Relaxed crystal structures

Y2Cr3O12 (C222), relaxed in r2SCAN+U:
{"group": "C222", "cell": {"a": 7.053, "b": 12.36, "c": 6.459}, "sites": [["Y", "4k", 0.25, 0.25, 0.3332], ["Cr", "2c", 0.5, 0, 0.5], ["Cr", "4k", 0.25, 0.25, 0.8467], ["O", "8l", 0.3604, 0.0789, 0.3657], ["O", "8l", 0.0708, 0.222, 0.6856], ["O", "8l", 0.2095, 0.3483, 0.0028]]}

Y2Cr3O12 (R3), relaxed in r2SCAN+U:
{"group": "R3", "cell": {"a": 8.769, "c": 12.463}, "sites": [["Y", "3a", 0, 0, 0.4624], ["Y", "3a", 0, 0, 0.7681], ["Cr", "9b", 0, 0.3808, 0.9091], ["O", "9b", 0.0697, 0.2002, 0.6252], ["O", "9b", 0.0907, 0.486, 0.5291], ["O", "9b", 0.127, 0.5233, 0.9967], ["O", "9b", 0.181, 0.3584, 0.1453]]}

YCr2O6 (P-31m), relaxed in r2SCAN+U:
{"group": "P-31m", "cell": {"a": 4.946, "c": 4.794}, "sites": [["Y", "1a", 0, 0, 0], ["Cr", "2d", "1/3", "2/3", 0.5], ["O", "6k", 0.372, 0, 0.2839]]}

YCr2O6 (P-31m), relaxed in r2SCAN:
{"group": "P-31m", "cell": {"a": 4.932, "c": 4.802}, "sites": [["Y", "1a", 0, 0, 0], ["Cr", "2d", "1/3", "2/3", 0.5], ["O", "6k", 0.3722, 0, 0.2847]]}

Y2Cr3O12 (C2), relaxed in r2SCAN+U:
{"group": "C2", "cell": {"a": 8.466, "b": 6.999, "c": 9.809, "beta": 97.78}, "sites": [["Y", "4c", 0.2035, 0, 0.2387], ["Cr", "4c", 0.7562, 1.014, 0.1291], ["Cr", "2b", 0, 0.2445, 0.5], ["O", "4c", 0.9473, 1.0595, 0.1537], ["O", "4c", 0.6562, 0.1873, 0.192], ["O", "4c", 0.7279, 0.8149, 0.2083], ["O", "4c", 0.6982, 0.9913, 0.9636], ["O", "4c", 0.1301, 0.1065, 0.4394], ["O", "4c", 0.9116, 0.3809, 0.3768]]}

YCrVO7 (P1), relaxed in r2SCAN+U:
{"group": "P1", "cell": {"a": 5.732, "b": 5.74, "c": 5.173, "alpha": 97.95, "beta": 98.68, "gamma": 97.28}, "sites": [["Y", "1a", 0.693, 0.307, 0.5], ["V", "1a", 0.2517, 0.145, 0.9075], ["Cr", "1a", 0.8697, 0.7629, 0.082], ["O", "1a", 1.1398, -0.1403, 0.0067], ["O", "1a", 0.389, 0.3263, 0.1843], ["O", "1a", 0.6931, 0.6347, 0.8098], ["O", "1a", 0.0182, 0.2552, 0.7618], ["O", "1a", 0.444, 0.1044, 0.6971], ["O", "1a", 0.8998, 0.5766, 0.2883], ["O", "1a", 0.7595, 0.9878, 0.215]]}

YCrSbO6 (P312), relaxed in r2SCAN+U:
{"group": "P312", "cell": {"a": 5.11, "c": 4.859}, "sites": [["Y", "1a", 0, 0, 0], ["Cr", "1d", "1/3", "2/3", 0.5], ["Sb", "1f", "2/3", "1/3", 0.5], ["O", "6l", 0.3556, 0.991, 0.2817]]}
